Relaxed point defects in SrCu5 (Cmcm)

Each is one defect in a periodic cell, named by the atoms that it adds and removes. Nearby atoms may have rearranged, and its site needn't be the most stable one. Unless it was free, the lattice is the bulk crystal's, which may come from another functional.

One interstitial H atom (Cu20HSr4), relaxed in r2SCAN with the lattice free:
25
Lattice="0.0251 -9.2697 9.1615 -0.0251 9.2697 -18.323 4.5555 13.8923 -13.7422" pbc="T T T"
Sr 4.536 20.021 -28.61
Cu 3.033 15.547 -24.006
Cu 2.403 14.557 -21.764
Cu 1.522 10.903 -19.469
Cu 2.415 13.163 -19.497
Cu 4.519 13.868 -18.325
Cu 2.119 9.882 -17.183
Cu 2.979 12.159 -17.183
Cu 4.519 13.868 -16.041
Cu 2.104 8.53 -14.884
Sr 4.561 10.751 -14.918
Cu 1.532 7.558 -12.602
Cu 3.059 6.277 -10.36
Sr -0.009 3.123 -8.021
Cu 2.41 5.255 -8.021
Sr 4.568 7.683 -8.021
Cu 0 -0.036 -6.876
Cu 1.547 1.634 -5.736
Cu 2.441 3.893 -5.707
Cu 2.113 0.657 -3.441
Cu 3.006 2.917 -3.441
Cu 2.13 -0.74 -1.159
Cu 0 -0.036 -0.005
H 0.92 -3.381 1.14
Cu 1.493 -1.739 1.14
